Relaxed point defects in Ni6MnO8 (Fm-3m)

Each is one defect in a periodic cell, named by the atoms that it adds and removes. Nearby atoms may have rearranged, and its site needn't be the most stable one. Unless it was free, the lattice is the bulk crystal's, which may come from another functional.

One interstitial O atom (Mn4Ni24O33, net moment 12 μB), relaxed in PBEsol with the lattice free:
61
Lattice="0.0889 8.2763 -0.0011 0.0889 -0.0011 8.2763 8.1831 0.0879 0.0878" pbc="T T T"
Mn 0.155 0.044 0.039
O 0.16 1.959 0.024
Ni 2.141 2.103 0.032
O 2.233 4.157 0.025
Mn 4.128 4.159 0.044
O 4.155 2.273 0.078
Ni 6.257 2.317 0.128
O 6.046 4.231 0.064
O 8.203 6.522 0.104
O 6.485 0.471 0.466
O 4.174 4.195 1.949
O 0.16 0.029 1.954
Ni 2.141 0.037 2.098
Ni 0.101 2.108 2.103
O 2.145 2.106 2.101
Ni 4.192 2.137 2.132
Ni 2.136 4.178 2.099
Ni 0.1 6.244 2.068
O 2.152 6.242 2.091
Ni 4.2 6.28 2.078
O 6.241 6.308 2.115
O 0.088 4.177 2.246
Ni 6.217 4.26 2.165
O 4.155 0.083 2.268
Ni 6.257 0.134 2.312
O 6.233 2.256 2.251
Mn 0.107 4.153 4.148
O 0.122 6.055 4.133
O 2.233 0.03 4.152
Mn 4.128 0.05 4.154
O 6.046 0.069 4.226
O 4.174 1.954 4.19
Ni 2.136 2.104 4.173
O 0.088 2.251 4.172
O 2.005 4.173 4.167
O 6.388 4.212 4.207
Ni 2.157 6.238 4.154
Ni 6.247 6.254 4.172
O 4.198 6.421 4.151
Ni 6.217 2.17 4.255
O 0.122 4.138 6.05
O 4.185 8.289 6.03
Ni 2.089 0.024 6.224
Ni 0.1 2.073 6.239
O 2.152 2.096 6.237
Ni 2.157 4.159 6.233
Ni 6.247 4.177 6.249
O 2.152 6.226 6.221
Ni 4.197 6.223 6.218
O 6.242 6.181 6.176
Ni 6.255 8.289 6.17
Ni 4.2 2.083 6.275
O 6.241 2.12 6.303
Ni 8.287 6.303 6.297
O 4.198 4.156 6.416
O 8.203 0.109 6.517
O 5.806 7.956 7.951
O 4.185 6.035 8.284
Ni 2.178 6.228 8.295
Ni 6.255 6.175 8.284
O 2.198 8.295 8.29
